Relaxed point defects in Zr2NbSi2 (Cmmm)

Each is one defect in a periodic cell, named by the atoms that it adds and removes. Nearby atoms may have rearranged, and its site needn't be the most stable one. Unless it was free, the lattice is the bulk crystal's, which may come from another functional.

One Zr vacancy (Nb12Si24Zr23), relaxed in r2SCAN:
59
Lattice="9.8521 0 0 0 9.9823 0 0 0 10.7417" pbc="T T T"
Si 3.657 0.02 0
Si 0.037 1.187 0
Zr 7.389 2.496 0
Si 4.889 3.804 0
Si 1.269 4.971 0
Si 8.62 4.995 0
Si 4.945 6.186 0
Zr 2.463 7.487 0
Zr 7.389 7.487 0
Si 9.833 8.787 0
Si 6.159 9.979 0
Nb 8.167 0 1.78
Zr 4.898 1.739 1.773
Zr 0.028 3.252 1.773
Nb 3.27 5.027 1.782
Nb 6.611 4.991 1.78
Zr 0.005 6.723 1.781
Zr 4.921 8.25 1.781
Nb 1.656 9.946 1.782
Si 3.666 0.005 3.569
Si 6.166 0.009 3.57
Si 0.003 1.195 3.567
Zr 2.463 2.496 3.601
Zr 7.389 2.496 3.568
Si 4.923 3.796 3.567
Si 1.26 4.986 3.569
Si 8.612 4.982 3.57
Si 4.924 6.19 3.578
Zr 2.463 7.487 3.575
Zr 7.389 7.487 3.575
Si 0.002 8.783 3.578
Nb 1.673 0.002 5.371
Nb 8.182 0.002 5.371
Zr 4.919 1.735 5.371
Zr 0.007 3.256 5.371
Nb 3.253 4.989 5.371
Nb 6.596 4.989 5.371
Zr -0.001 6.713 5.371
Zr 4.927 8.26 5.371
Zr 2.463 2.496 7.141
Si 3.666 0.005 7.172
Si 6.166 0.009 7.171
Si 0.003 1.195 7.175
Zr 7.389 2.496 7.174
Si 4.923 3.796 7.175
Si 1.26 4.986 7.172
Si 8.612 4.982 7.171
Si 4.924 6.19 7.164
Zr 2.463 7.487 7.167
Zr 7.389 7.487 7.167
Si 0.002 8.783 7.164
Nb 8.167 0 8.961
Zr 4.898 1.739 8.969
Zr 0.028 3.252 8.969
Nb 3.27 5.027 8.96
Nb 6.611 4.991 8.961
Zr 0.005 6.723 8.961
Zr 4.921 8.25 8.961
Nb 1.656 9.946 8.96

One Nb vacancy (Nb11Si24Zr24), relaxed in r2SCAN:
59
Lattice="9.8521 0 0 0 9.9823 0 0 0 10.7417" pbc="T T T"
Si 3.672 0 0.037
Si 0.002 1.18 0.022
Zr 2.469 2.491 0.005
Zr 7.388 2.495 0.001
Si 4.923 3.796 0
Si 4.923 6.186 0
Zr 2.469 7.491 0.005
Zr 7.388 7.487 0.001
Si 0.002 8.802 0.022
Nb 8.138 0 1.79
Zr 4.965 1.737 1.79
Zr 9.838 3.27 1.79
Nb 3.244 4.991 1.79
Nb 6.605 4.991 1.79
Zr 9.838 6.712 1.79
Zr 4.965 8.245 1.79
Si 3.672 0 3.544
Si 6.168 0 3.601
Si 0.002 1.18 3.558
Zr 2.469 2.491 3.576
Zr 7.388 2.495 3.58
Si 4.923 3.796 3.58
Si 1.247 4.991 3.586
Si 8.598 4.991 3.592
Si 4.923 6.186 3.58
Zr 2.469 7.491 3.576
Zr 7.388 7.487 3.58
Si 0.002 8.802 3.558
Nb 1.685 0 5.361
Nb 8.191 0 5.374
Zr 4.93 1.733 5.372
Zr 9.85 3.253 5.368
Nb 3.252 4.991 5.377
Nb 6.595 4.991 5.37
Zr 9.85 6.729 5.368
Zr 4.93 8.25 5.372
Si 3.684 0 7.161
Si 6.179 0 7.161
Si 0.005 1.194 7.161
Zr 2.466 2.5 7.161
Zr 7.392 2.499 7.161
Si 4.931 3.793 7.161
Si 1.245 4.991 7.161
Si 8.609 4.991 7.161
Si 4.931 6.189 7.161
Zr 2.466 7.482 7.161
Zr 7.392 7.483 7.161
Si 0.005 8.788 7.161
Nb 8.191 0 8.948
Nb 3.252 4.991 8.945
Nb 1.685 0 8.961
Zr 4.93 1.733 8.951
Zr 9.85 3.253 8.954
Nb 6.595 4.991 8.952
Zr 9.85 6.729 8.954
Zr 4.93 8.25 8.951
Si 6.168 0 10.721
Si 1.247 4.991 10.737
Si 8.598 4.991 10.73

One Si vacancy (Nb12Si23Zr24), relaxed in r2SCAN:
59
Lattice="9.8521 0 0 0 9.9823 0 0 0 10.7417" pbc="T T T"
Si 6.182 0 0
Si 0.007 1.188 0
Zr 2.463 2.435 0
Zr 7.395 2.507 0
Si 4.902 3.787 0
Si 1.277 4.991 0
Si 8.613 4.991 0
Si 4.902 6.196 0
Zr 2.463 7.547 0
Zr 7.395 7.476 0
Si 0.007 8.795 0
Nb 1.601 0 1.832
Nb 8.179 0 1.786
Zr 4.948 1.727 1.794
Zr 0.008 3.26 1.782
Nb 3.257 4.991 1.79
Nb 6.595 4.991 1.786
Zr 0.008 6.722 1.782
Zr 4.948 8.255 1.794
Si 3.671 0 3.536
Si 6.178 0 3.581
Si 9.849 1.196 3.586
Zr 2.462 2.489 3.571
Zr 7.388 2.495 3.574
Si 4.925 3.791 3.578
Si 1.255 4.991 3.581
Si 8.604 4.991 3.578
Si 4.925 6.191 3.578
Zr 2.462 7.494 3.571
Zr 7.388 7.487 3.574
Si 9.849 8.786 3.586
Nb 1.679 0 5.371
Nb 8.175 0 5.371
Zr 4.924 1.725 5.371
Zr 0.002 3.267 5.371
Nb 3.256 4.991 5.371
Nb 6.599 4.991 5.371
Zr 0.002 6.716 5.371
Zr 4.924 8.257 5.371
Si 3.671 0 7.206
Si 6.178 0 7.161
Si 9.849 1.196 7.156
Zr 2.462 2.489 7.17
Zr 7.388 2.495 7.168
Si 4.925 3.791 7.164
Si 1.255 4.991 7.161
Si 8.604 4.991 7.163
Si 4.925 6.191 7.164
Zr 2.462 7.494 7.17
Zr 7.388 7.487 7.168
Si 9.849 8.786 7.156
Nb 1.601 0 8.91
Zr 4.948 1.727 8.948
Zr 4.948 8.255 8.948
Nb 8.179 0 8.956
Zr 0.008 3.26 8.96
Nb 3.257 4.991 8.952
Nb 6.595 4.991 8.956
Zr 0.008 6.722 8.96
